Relaxed structures from a DFT study of CH3N adsorbed on Si-terminated IrSi(011) (axes b < a < c)

They can include metastable forms and reference structures, such as a clean host or a free molecule. Learned potentials proposed many of the starting structures, and made any amorphous part.

A slab (CH3Ir48NSi48), relaxed in rev-vdW-DF2 with the first 48 atoms held:
101
Lattice="13.176 0 0 -5.5698 11.9409 0 0 0 22.5" pbc="T T F"
Si 6.923 2.416 6
Si -0.296 2.818 6
Si 2.237 5.401 6
Si 8.194 5.803 6
Si -2.449 8.386 6
Si 3.507 8.788 6
Si 6.04 11.371 6
Si -1.179 11.774 6
Ir 0.398 0.6 6.788
Ir 4.62 2.107 6.788
Ir 8.888 3.585 6.788
Ir -0.066 5.092 6.788
Ir 4.201 6.571 6.788
Ir 8.423 8.078 6.788
Ir -0.485 9.556 6.788
Ir 3.737 11.063 6.788
Ir 6.696 0.194 7.05
Ir 10.963 1.672 7.05
Ir 2.009 3.179 7.05
Ir 6.277 4.657 7.05
Ir -2.677 6.164 7.05
Ir 1.59 7.643 7.05
Ir 5.812 9.15 7.05
Ir -3.096 10.628 7.05
Si 2.703 0.961 7.837
Si 8.66 1.364 7.837
Si 11.193 3.947 7.837
Si 3.973 4.349 7.837
Si 6.506 6.932 7.837
Si -0.713 7.334 7.837
Si 1.82 9.917 7.837
Si 7.777 10.319 7.837
Si 12.434 0.724 8.916
Si 5.215 1.126 8.916
Si 7.747 3.709 8.916
Si 0.528 4.111 8.916
Si 3.061 6.694 8.916
Si 9.018 7.096 8.916
Si -1.625 9.68 8.916
Si 4.331 10.082 8.916
Ir 10.131 0.415 9.704
Ir 1.222 1.894 9.704
Ir 5.444 3.401 9.704
Ir 9.712 4.879 9.704
Ir 0.758 6.386 9.704
Ir 5.025 7.864 9.704
Ir -3.929 9.371 9.704
Ir 0.339 10.849 9.704
Ir 7.517 1.505 9.908
Ir -1.385 2.968 9.926
Ir 2.837 4.49 9.908
Ir 7.107 5.952 9.919
Ir -1.85 7.471 9.913
Ir 2.428 8.943 9.926
Ir 6.639 10.452 9.904
Ir -2.265 11.926 9.914
Si 3.506 2.271 10.723
Si -1.178 5.252 10.726
Si 7.324 8.232 10.721
Si 0.131 8.615 10.746
Si 2.646 11.234 10.71
Si -4.56 11.601 10.738
Si 9.499 2.648 10.759
Si 4.817 5.627 10.754
Si 6.099 2.505 11.842
Si 5.244 11.416 11.832
Si 0.066 2.104 11.873
Si 8.564 5.043 11.882
Si 1.426 5.463 11.879
Si 3.889 8.061 11.877
Si -3.246 8.44 11.878
Si -0.806 11.076 11.881
Ir 6.805 0.24 12.547
Ir 5.948 9.204 12.544
Ir 10.93 1.778 12.615
Ir 2.126 3.244 12.555
Ir 6.255 4.819 12.628
Ir -2.561 6.206 12.556
Ir 1.579 7.788 12.607
Ir -3.103 10.782 12.589
Ir 3.301 10.276 12.748
Ir 4.171 1.337 12.783
Ir 8.347 2.844 12.815
Ir -0.525 4.295 12.778
Ir 3.656 5.846 12.809
Ir 7.985 7.278 12.771
Ir -1.012 8.839 12.801
Ir 7.471 11.804 12.796
Si 1.835 1.036 13.41
Si 4.375 3.606 13.413
Si 10.326 3.987 13.445
Si -0.312 6.575 13.404
Si 5.647 7.009 13.424
Si 8.197 9.555 13.402
Si 0.989 9.978 13.43
Si 9.287 0.462 13.688
N 7.764 1.211 14.17
H 6.174 2.001 15.297
C 7.104 1.431 15.446
H 6.849 0.465 15.917
H 7.769 1.998 16.119

A slab (CH3Ir48NSi48), relaxed in rev-vdW-DF2 with the first 48 atoms held:
101
Lattice="13.176 0 0 -5.5698 11.9409 0 0 0 22.5" pbc="T T F"
Si 6.923 2.416 6
Si -0.296 2.818 6
Si 2.237 5.401 6
Si 8.194 5.803 6
Si -2.449 8.386 6
Si 3.507 8.788 6
Si 6.04 11.371 6
Si -1.179 11.774 6
Ir 0.398 0.6 6.788
Ir 4.62 2.107 6.788
Ir 8.888 3.585 6.788
Ir -0.066 5.092 6.788
Ir 4.201 6.571 6.788
Ir 8.423 8.078 6.788
Ir -0.485 9.556 6.788
Ir 3.737 11.063 6.788
Ir 6.696 0.194 7.05
Ir 10.963 1.672 7.05
Ir 2.009 3.179 7.05
Ir 6.277 4.657 7.05
Ir -2.677 6.164 7.05
Ir 1.59 7.643 7.05
Ir 5.812 9.15 7.05
Ir -3.096 10.628 7.05
Si 2.703 0.961 7.837
Si 8.66 1.364 7.837
Si 11.193 3.947 7.837
Si 3.973 4.349 7.837
Si 6.506 6.932 7.837
Si -0.713 7.334 7.837
Si 1.82 9.917 7.837
Si 7.777 10.319 7.837
Si 12.434 0.724 8.916
Si 5.215 1.126 8.916
Si 7.747 3.709 8.916
Si 0.528 4.111 8.916
Si 3.061 6.694 8.916
Si 9.018 7.096 8.916
Si -1.625 9.68 8.916
Si 4.331 10.082 8.916
Ir 10.131 0.415 9.704
Ir 1.222 1.894 9.704
Ir 5.444 3.401 9.704
Ir 9.712 4.879 9.704
Ir 0.758 6.386 9.704
Ir 5.025 7.864 9.704
Ir -3.929 9.371 9.704
Ir 0.339 10.849 9.704
Ir 7.518 1.498 9.909
Ir -1.377 2.969 9.902
Ir 2.837 4.485 9.908
Ir 7.109 5.956 9.909
Ir -1.851 7.468 9.911
Ir 2.423 8.94 9.909
Ir -2.247 11.934 9.891
Ir 6.667 10.497 9.982
Si 3.513 2.266 10.745
Si 9.492 2.655 10.726
Si -1.174 5.249 10.733
Si 4.818 5.627 10.743
Si 7.326 8.231 10.729
Si 0.13 8.617 10.731
Si 2.616 11.22 10.735
Si -4.52 11.628 10.71
Si 0.109 2.091 11.867
Si 6.123 2.475 11.886
Si 8.583 5.097 11.881
Si 1.444 5.445 11.879
Si 3.881 8.075 11.885
Si -3.25 8.421 11.88
Si -0.793 11.062 11.87
Si 5.184 11.396 11.856
Ir 10.951 1.81 12.528
Ir 5.939 9.172 12.541
Ir -3.123 10.778 12.479
Ir 6.83 0.257 12.58
Ir 2.148 3.221 12.568
Ir 6.274 4.807 12.588
Ir -2.528 6.216 12.578
Ir 1.584 7.787 12.579
Ir 4.186 1.298 12.8
Ir 8.361 2.855 12.793
Ir -0.497 4.28 12.777
Ir 3.67 5.831 12.795
Ir 7.993 7.28 12.786
Ir -1.015 8.816 12.782
Ir 3.288 10.27 12.798
Ir 7.392 11.748 12.751
Si 9.075 0.619 13.416
Si 4.389 3.588 13.413
Si 10.345 4.004 13.401
Si -0.285 6.568 13.41
Si 5.646 6.997 13.422
Si 8.226 9.553 13.438
Si 0.949 9.984 13.415
Si 1.91 1 13.535
N 0.541 0.707 14.518
H -4.87 10.866 15.671
C -5.262 11.915 15.725
H 6.836 11.845 15.938
H 0.803 0.48 16.573

A slab (CH3Ir48NSi48), relaxed in rev-vdW-DF2 with the first 48 atoms held:
101
Lattice="13.176 0 0 -5.5698 11.9409 0 0 0 22.5" pbc="T T F"
Si 6.923 2.416 6
Si -0.296 2.818 6
Si 2.237 5.401 6
Si 8.194 5.803 6
Si -2.449 8.386 6
Si 3.507 8.788 6
Si 6.04 11.371 6
Si -1.179 11.774 6
Ir 0.398 0.6 6.788
Ir 4.62 2.107 6.788
Ir 8.888 3.585 6.788
Ir -0.066 5.092 6.788
Ir 4.201 6.571 6.788
Ir 8.423 8.078 6.788
Ir -0.485 9.556 6.788
Ir 3.737 11.063 6.788
Ir 6.696 0.194 7.05
Ir 10.963 1.672 7.05
Ir 2.009 3.179 7.05
Ir 6.277 4.657 7.05
Ir -2.677 6.164 7.05
Ir 1.59 7.643 7.05
Ir 5.812 9.15 7.05
Ir -3.096 10.628 7.05
Si 2.703 0.961 7.837
Si 8.66 1.364 7.837
Si 11.193 3.947 7.837
Si 3.973 4.349 7.837
Si 6.506 6.932 7.837
Si -0.713 7.334 7.837
Si 1.82 9.917 7.837
Si 7.777 10.319 7.837
Si 12.434 0.724 8.916
Si 5.215 1.126 8.916
Si 7.747 3.709 8.916
Si 0.528 4.111 8.916
Si 3.061 6.694 8.916
Si 9.018 7.096 8.916
Si -1.625 9.68 8.916
Si 4.331 10.082 8.916
Ir 10.131 0.415 9.704
Ir 1.222 1.894 9.704
Ir 5.444 3.401 9.704
Ir 9.712 4.879 9.704
Ir 0.758 6.386 9.704
Ir 5.025 7.864 9.704
Ir -3.929 9.371 9.704
Ir 0.339 10.849 9.704
Ir 7.52 1.504 9.925
Ir -1.372 2.97 9.909
Ir 2.831 4.479 9.919
Ir 7.107 5.957 9.904
Ir -1.852 7.463 9.926
Ir 2.424 8.945 9.913
Ir 6.637 10.451 9.914
Ir -2.259 11.932 9.908
Si 9.504 2.669 10.712
Si 4.806 5.64 10.722
Si 7.313 8.234 10.738
Si 0.13 8.616 10.726
Si 2.624 11.224 10.746
Si -4.552 11.6 10.724
Si 3.505 2.266 10.754
Si -1.174 5.251 10.758
Si 0.133 2.109 11.842
Si 8.571 5.101 11.832
Si 6.104 2.456 11.877
Si 1.393 5.416 11.882
Si 3.893 8.089 11.878
Si -3.249 8.414 11.873
Si -0.78 11.066 11.879
Si 5.251 11.416 11.881
Ir 6.269 4.804 12.545
Ir 6.832 0.246 12.606
Ir 10.959 1.792 12.55
Ir 2.165 3.228 12.628
Ir -2.566 6.181 12.613
Ir 1.579 7.766 12.557
Ir 5.955 9.21 12.589
Ir -3.088 10.762 12.556
Ir 4.194 1.307 12.809
Ir 8.359 2.859 12.75
Ir -0.509 4.29 12.815
Ir 3.662 5.836 12.772
Ir 7.981 7.284 12.796
Ir -1.013 8.804 12.779
Ir 3.31 10.283 12.8
Ir 7.497 11.809 12.784
Si 9.066 0.636 13.429
Si 1.86 1.012 13.414
Si 4.407 3.603 13.425
Si -0.31 6.566 13.445
Si 5.636 6.991 13.402
Si 8.212 9.565 13.41
Si 0.963 9.96 13.404
Si 10.113 4.135 13.687
N 11.436 3.074 14.173
H -0.353 1.964 15.299
C 11.918 2.573 15.45
H 11.15 1.941 15.929
H -1.014 3.418 16.115

A slab (CH3Ir48NSi48), relaxed in rev-vdW-DF2 with the first 48 atoms held:
101
Lattice="13.176 0 0 -5.5698 11.9409 0 0 0 22.5" pbc="T T F"
Si 6.923 2.416 6
Si -0.296 2.818 6
Si 2.237 5.401 6
Si 8.194 5.803 6
Si -2.449 8.386 6
Si 3.507 8.788 6
Si 6.04 11.371 6
Si -1.179 11.774 6
Ir 0.398 0.6 6.788
Ir 4.62 2.107 6.788
Ir 8.888 3.585 6.788
Ir -0.066 5.092 6.788
Ir 4.201 6.571 6.788
Ir 8.423 8.078 6.788
Ir -0.485 9.556 6.788
Ir 3.737 11.063 6.788
Ir 6.696 0.194 7.05
Ir 10.963 1.672 7.05
Ir 2.009 3.179 7.05
Ir 6.277 4.657 7.05
Ir -2.677 6.164 7.05
Ir 1.59 7.643 7.05
Ir 5.812 9.15 7.05
Ir -3.096 10.628 7.05
Si 2.703 0.961 7.837
Si 8.66 1.364 7.837
Si 11.193 3.947 7.837
Si 3.973 4.349 7.837
Si 6.506 6.932 7.837
Si -0.713 7.334 7.837
Si 1.82 9.917 7.837
Si 7.777 10.319 7.837
Si 12.434 0.724 8.916
Si 5.215 1.126 8.916
Si 7.747 3.709 8.916
Si 0.528 4.111 8.916
Si 3.061 6.694 8.916
Si 9.018 7.096 8.916
Si -1.625 9.68 8.916
Si 4.331 10.082 8.916
Ir 10.131 0.415 9.704
Ir 1.222 1.894 9.704
Ir 5.444 3.401 9.704
Ir 9.712 4.879 9.704
Ir 0.758 6.386 9.704
Ir 5.025 7.864 9.704
Ir -3.929 9.371 9.704
Ir 0.339 10.849 9.704
Ir 7.519 1.5 9.906
Ir -1.381 2.973 9.91
Ir 2.836 4.496 9.896
Ir 7.112 5.961 9.904
Ir -1.853 7.47 9.908
Ir 2.426 8.942 9.909
Ir 6.64 10.455 9.912
Ir 3.332 0.035 9.975
Si 3.527 2.303 10.743
Si 9.498 2.649 10.74
Si -1.177 5.255 10.73
Si 4.813 5.638 10.739
Si 7.312 8.238 10.745
Si 0.13 8.613 10.734
Si 2.638 11.219 10.73
Si -4.562 11.61 10.74
Si 0.086 2.119 11.875
Si 6.108 2.478 11.861
Si 8.575 5.111 11.878
Si 1.434 5.454 11.87
Si 3.91 8.098 11.883
Si -3.243 8.448 11.885
Si -0.781 11.031 11.862
Si 5.252 11.435 11.879
Ir 6.843 0.246 12.547
Ir 2.174 3.229 12.516
Ir 6.263 4.816 12.549
Ir 10.956 1.842 12.583
Ir -2.539 6.23 12.575
Ir 1.595 7.798 12.57
Ir 5.961 9.221 12.592
Ir -3.108 10.784 12.576
Ir 4.193 1.226 12.805
Ir 8.338 2.859 12.8
Ir -0.504 4.306 12.781
Ir 3.658 5.854 12.795
Ir 7.993 7.297 12.8
Ir -1.006 8.826 12.799
Ir 3.312 10.281 12.794
Ir 7.475 11.831 12.8
Si 9.09 0.625 13.397
Si 1.836 1.058 13.438
Si 10.325 4.024 13.417
Si -0.28 6.584 13.41
Si 5.656 6.995 13.412
Si 8.211 9.582 13.416
Si 0.983 9.982 13.413
Si 4.335 3.68 13.551
N 4.622 2.328 14.572
H 6.74 2.34 14.93
C 5.767 2.071 15.408
H 5.814 1.009 15.694
H 5.671 2.679 16.325

A slab (CH3Ir48NSi48), relaxed in rev-vdW-DF2 with the first 48 atoms held:
101
Lattice="13.176 0 0 -5.5698 11.9409 0 0 0 22.5" pbc="T T F"
Si 6.923 2.416 6
Si -0.296 2.818 6
Si 2.237 5.401 6
Si 8.194 5.803 6
Si -2.449 8.386 6
Si 3.507 8.788 6
Si 6.04 11.371 6
Si -1.179 11.774 6
Ir 0.398 0.6 6.788
Ir 4.62 2.107 6.788
Ir 8.888 3.585 6.788
Ir -0.066 5.092 6.788
Ir 4.201 6.571 6.788
Ir 8.423 8.078 6.788
Ir -0.485 9.556 6.788
Ir 3.737 11.063 6.788
Ir 6.696 0.194 7.05
Ir 10.963 1.672 7.05
Ir 2.009 3.179 7.05
Ir 6.277 4.657 7.05
Ir -2.677 6.164 7.05
Ir 1.59 7.643 7.05
Ir 5.812 9.15 7.05
Ir -3.096 10.628 7.05
Si 2.703 0.961 7.837
Si 8.66 1.364 7.837
Si 11.193 3.947 7.837
Si 3.973 4.349 7.837
Si 6.506 6.932 7.837
Si -0.713 7.334 7.837
Si 1.82 9.917 7.837
Si 7.777 10.319 7.837
Si 12.434 0.724 8.916
Si 5.215 1.126 8.916
Si 7.747 3.709 8.916
Si 0.528 4.111 8.916
Si 3.061 6.694 8.916
Si 9.018 7.096 8.916
Si -1.625 9.68 8.916
Si 4.331 10.082 8.916
Ir 10.131 0.415 9.704
Ir 1.222 1.894 9.704
Ir 5.444 3.401 9.704
Ir 9.712 4.879 9.704
Ir 0.758 6.386 9.704
Ir 5.025 7.864 9.704
Ir -3.929 9.371 9.704
Ir 0.339 10.849 9.704
Ir 7.524 1.504 9.911
Ir -1.373 2.974 9.905
Ir 7.117 5.961 9.911
Ir -1.848 7.476 9.916
Ir 2.428 8.946 9.91
Ir 6.645 10.461 9.913
Ir -2.26 11.929 9.921
Ir 2.841 4.494 9.962
Si 3.491 2.287 10.739
Si 9.507 2.655 10.732
Si -1.172 5.257 10.747
Si 4.841 5.638 10.737
Si 7.32 8.245 10.749
Si 0.135 8.621 10.744
Si 2.635 11.222 10.741
Si -4.538 11.596 10.763
Si 0.15 2.121 11.87
Si 6.133 2.497 11.874
Si 8.609 5.133 11.881
Si 1.46 5.479 11.867
Si 3.923 8.114 11.882
Si -3.228 8.487 11.894
Si -0.783 11.086 11.882
Si 5.268 11.45 11.879
Ir 6.853 0.282 12.564
Ir 10.993 1.858 12.56
Ir 6.306 4.827 12.587
Ir -2.519 6.26 12.598
Ir 1.618 7.816 12.583
Ir 5.974 9.243 12.6
Ir -3.076 10.806 12.649
Ir 4.177 1.336 12.744
Ir 2.135 3.29 12.657
Ir 8.382 2.88 12.794
Ir -0.483 4.33 12.8
Ir 3.708 5.859 12.781
Ir 8.008 7.318 12.808
Ir -0.983 8.846 12.813
Ir 3.326 10.304 12.809
Ir 7.5 11.847 12.792
Si 9.11 0.649 13.404
Si 4.448 3.598 13.439
Si 10.353 4.042 13.414
Si -0.263 6.609 13.415
Si 5.671 7.022 13.415
Si 8.22 9.601 13.431
Si 0.992 10.014 13.407
Si 1.871 1.012 13.628
N 1.621 2.419 14.567
H 3.312 3.049 15.7
C 2.194 2.983 15.752
H 1.825 4.008 15.912
H 1.933 2.369 16.632
